Relaxed structures: I-42m Cu2HgSiTe4(001) on Amm2 BaTiO3(100)

2 cells of Cu2HgSiTe4(001) on 5 of BaTiO3(100), with [110] along [031]; the film is strained by +3.8% and +3.5% in the plane and −5.2% along its normal. The learned potential PET-MAD placed the film on the substrate, for up to three pairs of terminations. DFT then relaxed up to 6 Å on each side of the interface, with the rest of the substrate held and the rest of the film rigid, and the same atoms of each slab alone.

The interface (25 Ba, 16 Cu, 8 Hg, 75 O, 8 Si, 32 Te and 25 Ti atoms), relaxed in r2SCAN+rVV10:
189
Lattice="-8.0162 4.0134 0 -4.0345 -8.0268 0 0 0 56" pbc="T T F"
O -7.891 -5.929 7.531
O -3.878 -5.929 7.531
O -9.95 -3.867 7.532
O -5.936 -3.867 7.532
O -7.881 -1.916 7.531
O -3.867 -1.916 7.531
O -9.939 0.146 7.532
O -5.926 0.146 7.532
O -1.912 0.146 7.532
O -7.87 2.098 7.531
Ti -6.092 -6.077 7.652
Ti -10.095 -2.063 7.652
Ti -6.081 -2.063 7.652
Ti -2.068 -2.063 7.652
Ti -6.071 1.95 7.652
Ba -12.043 -4.007 9.449
Ba -8.029 -4.007 9.449
Ba -4.016 -4.007 9.449
Ba -8.018 0.006 9.449
Ba -4.005 0.006 9.449
O -5.973 -5.959 9.53
O -9.976 -1.945 9.53
O -5.963 -1.945 9.53
O -1.949 -1.945 9.53
O -5.952 2.068 9.53
Ti -6.096 -6.079 11.533
O -7.94 -5.962 11.517
O -3.927 -5.962 11.517
O -9.984 -3.913 11.517
O -5.971 -3.913 11.517
Ti -10.099 -2.066 11.533
Ti -6.086 -2.066 11.533
Ti -2.073 -2.066 11.533
O -7.93 -1.949 11.517
O -3.916 -1.949 11.517
O -9.974 0.1 11.517
O -5.96 0.1 11.517
O -1.947 0.1 11.517
Ti -6.075 1.947 11.533
O -7.919 2.064 11.517
O -5.981 -5.965 13.498
Ba -12.045 -4.008 13.498
Ba -8.032 -4.008 13.498
Ba -4.019 -4.008 13.498
O -9.984 -1.952 13.498
O -5.97 -1.952 13.498
O -1.957 -1.952 13.498
Ba -8.022 0.005 13.498
Ba -4.008 0.005 13.498
O -5.96 2.062 13.498
Ti -6.077 -6.061 15.484
O -7.961 -5.971 15.484
O -3.948 -5.971 15.484
O -9.995 -3.932 15.484
O -5.982 -3.932 15.484
Ti -10.08 -2.048 15.484
O -7.951 -1.958 15.484
Ti -6.067 -2.048 15.484
O -3.937 -1.958 15.484
Ti -2.054 -2.048 15.484
O -9.985 0.081 15.484
O -5.971 0.081 15.484
O -1.958 0.081 15.484
Ti -6.056 1.965 15.484
O -7.94 2.055 15.484
O -5.981 -5.965 17.47
Ba -12.045 -4.008 17.47
Ba -8.032 -4.008 17.47
Ba -4.019 -4.008 17.47
O -9.984 -1.952 17.47
O -5.97 -1.952 17.47
O -1.957 -1.952 17.47
Ba -8.022 0.005 17.47
Ba -4.008 0.005 17.47
O -5.96 2.062 17.47
Ti -6.077 -6.061 19.455
O -7.961 -5.971 19.455
O -3.948 -5.971 19.455
O -9.995 -3.932 19.455
O -5.982 -3.932 19.455
Ti -10.08 -2.048 19.455
O -7.951 -1.958 19.455
Ti -6.067 -2.048 19.455
O -3.937 -1.958 19.455
Ti -2.054 -2.048 19.455
O -9.985 0.081 19.455
O -5.971 0.081 19.455
O -1.958 0.081 19.455
Ti -6.056 1.965 19.455
O -7.94 2.055 19.455
O -5.978 -5.982 21.42
Ba -12.031 -3.987 21.424
Ba -8.029 -4.008 21.421
Ba -4.032 -4.022 21.425
O -5.956 -1.955 21.415
O -9.989 -1.937 21.423
Ba -8.002 -0.006 21.421
Ba -4.02 0.027 21.422
O -5.972 2.067 21.416
O -1.964 -1.958 21.481
O -7.976 -5.975 23.433
O -5.983 -3.96 23.442
O -10.004 -3.937 23.443
O -7.964 -1.972 23.428
Ti -2.031 -2.02 23.389
O -5.986 0.071 23.432
Ti -6.066 -6.038 23.488
O -3.959 -5.973 23.457
Ti -10.061 -2.033 23.476
Ti -6.059 -2.045 23.472
O -3.927 -1.963 23.472
O -1.96 0.041 23.484
O -9.98 0.099 23.477
Ti -6.043 1.991 23.474
O -7.976 2.061 23.477
O -5.982 -1.959 25.326
O -9.963 -1.936 25.348
Ba -7.994 -0.016 25.323
Ba -4.04 0.027 25.317
O -5.943 2.076 25.326
O -5.997 -5.972 25.352
Ba -12.02 -3.986 25.354
Ba -8.037 -4.008 25.379
Ba -4.029 -4.005 25.365
O -1.967 -1.968 25.548
Cu -1.939 -1.908 27.411
Te -10.154 -3.052 28.546
Te -7.769 1.457 28.599
Te -5.914 -4.522 28.671
Te -3.969 -1.061 28.7
Cu -7.804 -2.949 29.523
Hg -9.079 -0.635 29.972
Hg -2.877 1.181 30.137
Si -4.848 -2.852 30.243
Si -6.931 3.235 30.214
Te -6.722 -1.936 31.718
Te -5.09 2.275 31.728
Te -3.037 -3.784 31.782
Te -0.747 0.105 31.762
Cu -3.927 -5.842 33.014
Cu -7.936 -3.835 33.009
Cu -1.91 -1.828 33.009
Cu -5.918 0.178 33.014
Te -6.02 -5.016 34.27
Te -9.851 -2.655 34.271
Te -3.826 -0.649 34.271
Te -8.011 1.004 34.27
Hg -4.923 -2.833 35.808
Si -8.931 -0.826 35.806
Si -2.906 1.181 35.806
Hg -6.914 3.187 35.808
Te -2.743 -3.921 37.344
Te -7.104 -1.742 37.344
Te -1.079 0.264 37.344
Te -4.733 2.1 37.344
Cu -3.928 -5.841 38.599
Cu -7.936 -3.836 38.604
Cu -1.91 -1.829 38.604
Cu -5.918 0.179 38.599
Te -5.843 -4.662 39.861
Te -10.028 -3.01 39.861
Te -4.003 -1.003 39.861
Te -7.834 1.358 39.861
Si -4.923 -2.832 41.396
Hg -8.931 -0.826 41.398
Hg -2.905 1.18 41.398
Si -6.914 3.188 41.396
Te -3.096 -3.749 42.934
Te -6.751 -1.914 42.934
Te -0.725 0.093 42.934
Te -5.087 2.271 42.934
Cu -3.927 -5.842 44.194
Cu -7.936 -3.835 44.189
Cu -1.91 -1.828 44.189
Cu -5.918 0.178 44.194
Te -6.007 -5.002 45.446
Te -7.997 1.018 45.446
Te -9.87 -2.674 45.455
Te -3.845 -0.667 45.455
Si -8.93 -0.827 46.946
Si -2.905 1.18 46.946
Hg -4.927 -2.852 47.121
Hg -6.917 3.168 47.121
Cu -3.938 -5.805 48.522
Cu -5.929 0.215 48.522
Te -2.582 -3.785 48.56
Te -7.239 -1.838 48.558
Te -1.214 0.169 48.558
Te -4.573 2.235 48.56

The strained slab of I-42m Cu2HgSiTe4(001) alone (16 Cu, 8 Hg, 8 Si and 32 Te atoms), relaxed in r2SCAN+rVV10:
64
Lattice="-8.0162 4.0134 0 -4.0345 -8.0268 0 0 0 33.6" pbc="T T F"
Te -10.137 -3.076 6.784
Cu -1.869 -1.924 6.848
Te -7.583 1.347 6.811
Te -5.975 -4.484 6.896
Te -4.109 -0.995 6.886
Cu -7.843 -2.967 7.864
Hg -9.121 -0.661 8.208
Hg -2.868 1.232 8.361
Si -6.902 3.22 8.433
Si -4.898 -2.838 8.464
Te -3.063 -3.76 10.008
Te -6.724 -1.925 9.992
Te -0.741 0.095 9.976
Te -5.086 2.282 9.984
Cu -3.934 -5.833 11.249
Cu -7.942 -3.826 11.244
Cu -1.916 -1.819 11.244
Cu -5.924 0.187 11.249
Te -6.026 -5.007 12.506
Te -9.857 -2.646 12.506
Te -3.832 -0.64 12.506
Te -8.017 1.013 12.506
Hg -4.929 -2.824 14.043
Si -8.937 -0.817 14.041
Si -2.912 1.19 14.041
Hg -6.92 3.196 14.043
Te -2.749 -3.911 15.579
Te -7.11 -1.733 15.579
Te -1.085 0.273 15.579
Te -4.739 2.109 15.579
Cu -3.934 -5.832 16.834
Cu -7.942 -3.826 16.839
Cu -1.916 -1.82 16.839
Cu -5.925 0.188 16.834
Te -5.849 -4.653 18.096
Te -10.034 -3.001 18.096
Te -4.009 -0.994 18.096
Te -7.84 1.367 18.096
Si -4.929 -2.823 19.632
Hg -8.937 -0.817 19.633
Hg -2.912 1.189 19.633
Si -6.92 3.197 19.632
Te -3.102 -3.74 21.169
Te -6.757 -1.905 21.169
Te -0.731 0.102 21.169
Te -5.093 2.28 21.169
Cu -3.934 -5.833 22.429
Cu -7.942 -3.826 22.424
Cu -1.916 -1.819 22.424
Cu -5.924 0.187 22.429
Te -6.013 -4.993 23.681
Te -9.876 -2.665 23.69
Te -3.851 -0.658 23.69
Te -8.003 1.027 23.681
Si -8.936 -0.818 25.181
Si -2.911 1.189 25.181
Hg -4.933 -2.843 25.356
Hg -6.923 3.177 25.356
Cu -3.944 -5.796 26.757
Te -2.588 -3.776 26.795
Te -7.246 -1.829 26.793
Cu -5.935 0.224 26.757
Te -1.22 0.178 26.793
Te -4.579 2.244 26.795

The interface (25 Ba, 16 Cu, 8 Hg, 75 O, 8 Si, 32 Te and 25 Ti atoms), relaxed in r2SCAN+rVV10:
189
Lattice="-8.0162 4.0134 0 -4.0345 -8.0268 0 0 0 53.76" pbc="T T F"
O -5.98 -5.962 6.586
Ba -8.033 -4.016 6.634
Ba -4.02 -4.016 6.634
O -9.983 -1.949 6.586
O -5.97 -1.949 6.586
O -1.956 -1.949 6.586
Ba -8.022 -0.002 6.634
Ba -4.009 -0.002 6.634
O -5.959 2.065 6.586
Ba -8.012 4.011 6.634
Ti -6.064 -6.054 8.479
O -7.977 -5.98 8.493
O -3.964 -5.98 8.493
O -10.003 -3.945 8.493
O -5.99 -3.945 8.493
Ti -10.067 -2.04 8.479
O -7.966 -1.967 8.493
Ti -6.053 -2.04 8.479
O -3.953 -1.967 8.493
Ti -2.04 -2.04 8.479
O -9.992 0.068 8.493
O -5.979 0.068 8.493
O -1.966 0.068 8.493
O -7.956 2.046 8.493
Ti -6.043 1.973 8.479
O -5.981 -5.965 10.521
Ba -12.045 -4.01 10.53
Ba -8.031 -4.01 10.53
Ba -4.018 -4.01 10.53
O -9.984 -1.951 10.521
O -5.971 -1.951 10.521
O -1.958 -1.951 10.521
Ba -8.021 0.003 10.53
Ba -4.007 0.003 10.53
O -5.96 2.062 10.521
Ti -6.077 -6.061 12.491
O -7.961 -5.971 12.491
O -3.948 -5.971 12.491
O -9.995 -3.932 12.491
O -5.982 -3.932 12.491
Ti -10.08 -2.048 12.491
O -7.951 -1.958 12.491
Ti -6.067 -2.048 12.491
O -3.937 -1.958 12.491
Ti -2.054 -2.048 12.491
O -9.985 0.081 12.491
O -5.971 0.081 12.491
O -1.958 0.081 12.491
Ti -6.056 1.965 12.491
O -7.94 2.055 12.491
O -5.981 -5.965 14.477
Ba -12.045 -4.008 14.477
Ba -8.032 -4.008 14.477
Ba -4.019 -4.008 14.477
O -9.984 -1.952 14.477
O -5.97 -1.952 14.477
O -1.957 -1.952 14.477
Ba -8.022 0.005 14.477
Ba -4.008 0.005 14.477
O -5.96 2.062 14.477
Ti -6.077 -6.061 16.463
O -7.961 -5.971 16.463
O -3.948 -5.971 16.463
O -9.995 -3.932 16.463
O -5.982 -3.932 16.463
Ti -10.08 -2.048 16.463
O -7.951 -1.958 16.463
Ti -6.067 -2.048 16.463
O -3.937 -1.958 16.463
Ti -2.054 -2.048 16.463
O -9.985 0.081 16.463
O -5.971 0.081 16.463
O -1.958 0.081 16.463
Ti -6.056 1.965 16.463
O -7.94 2.055 16.463
O -5.981 -5.965 18.449
Ba -12.045 -4.008 18.449
Ba -8.032 -4.008 18.449
Ba -4.019 -4.008 18.449
O -9.984 -1.952 18.449
O -5.97 -1.952 18.449
O -1.957 -1.952 18.449
Ba -8.022 0.005 18.449
Ba -4.008 0.005 18.449
O -5.96 2.062 18.449
Ti -6.088 -6.077 20.404
O -7.944 -5.965 20.425
O -3.933 -5.965 20.433
O -9.986 -3.915 20.44
O -5.978 -3.915 20.422
Ti -10.097 -2.061 20.423
Ti -6.09 -2.062 20.396
Ti -2.068 -2.064 20.442
O -3.927 -1.952 20.429
O -7.941 -1.947 20.427
O -9.98 0.093 20.436
O -5.965 0.091 20.433
O -1.949 0.1 20.428
Ti -6.068 1.948 20.432
O -7.923 2.061 20.435
O -5.976 -5.947 22.406
O -5.98 -1.962 22.405
O -9.979 -1.934 22.437
O -1.954 -1.935 22.423
Ba -3.986 0 22.442
O -5.938 2.06 22.428
Ba -8.035 -3.997 22.488
Ba -4.017 -4.006 22.487
Ba -8.049 0.048 22.5
Ba -7.993 3.983 22.507
Ti -6.074 -6.101 24.264
Ti -10.117 -2.079 24.323
Ti -6.093 -1.98 24.25
O -5.925 0.073 24.348
O -3.935 -5.969 24.354
O -7.918 -5.941 24.363
O -9.963 -3.864 24.397
O -5.947 -3.873 24.447
O -1.969 -3.854 24.416
Ti -2.149 -2.065 24.38
O -7.898 -1.888 24.376
O -3.948 -1.931 24.359
O -1.936 0.14 24.368
Ti -5.953 1.902 24.358
O -7.836 2.08 24.438
Cu -5.914 -3.975 26.42
Cu -7.895 2.04 26.373
Te -3.722 -4.857 27.251
Te -8.13 -3.144 27.267
Te -2.077 -1.2 27.314
Te -5.704 1.239 27.347
Hg -4.869 -6.939 28.816
Hg -6.957 -1.046 28.799
Si -8.916 -4.941 28.887
Si -2.909 -3.051 28.864
Te -7.085 -5.926 30.387
Te -10.772 -4.079 30.416
Te -4.739 -2.075 30.374
Te -9.079 0.094 30.406
Cu -5.916 -3.999 31.659
Cu -9.924 -1.993 31.664
Cu -3.898 0.014 31.664
Cu -7.907 2.021 31.659
Te -4 -5.181 32.921
Te -7.831 -2.82 32.921
Te -1.806 -0.813 32.921
Te -5.991 0.84 32.921
Si -4.92 -7.01 34.457
Hg -8.928 -5.004 34.458
Hg -2.903 -2.997 34.458
Si -6.911 -0.99 34.457
Te -6.748 -6.091 35.994
Te -11.11 -3.913 35.994
Te -5.084 -1.907 35.994
Te -8.739 -0.072 35.994
Cu -9.924 -1.992 37.249
Cu -3.899 0.014 37.249
Cu -5.916 -4 37.254
Cu -7.907 2.02 37.254
Te -3.823 -4.826 38.512
Te -8.008 -3.174 38.511
Te -1.983 -1.167 38.511
Te -5.814 1.194 38.512
Hg -4.92 -7.011 40.048
Si -8.928 -5.003 40.047
Si -2.903 -2.997 40.047
Hg -6.911 -0.991 40.048
Te -7.102 -5.92 41.584
Te -10.756 -4.085 41.584
Te -4.731 -2.078 41.584
Te -9.093 0.1 41.584
Cu -5.916 -3.999 42.84
Cu -9.924 -1.993 42.845
Cu -3.898 0.014 42.845
Cu -7.907 2.021 42.84
Te -3.987 -5.167 44.097
Te -7.85 -2.838 44.105
Te -1.825 -0.832 44.105
Te -5.977 0.853 44.097
Si -4.919 -7.011 45.596
Si -6.91 -0.991 45.596
Hg -8.932 -5.023 45.771
Hg -2.907 -3.016 45.771
Te -6.588 -5.956 47.211
Te -11.245 -4.009 47.208
Cu -9.934 -1.956 47.172
Te -5.22 -2.002 47.208
Te -8.578 0.064 47.211
Cu -3.909 0.051 47.172
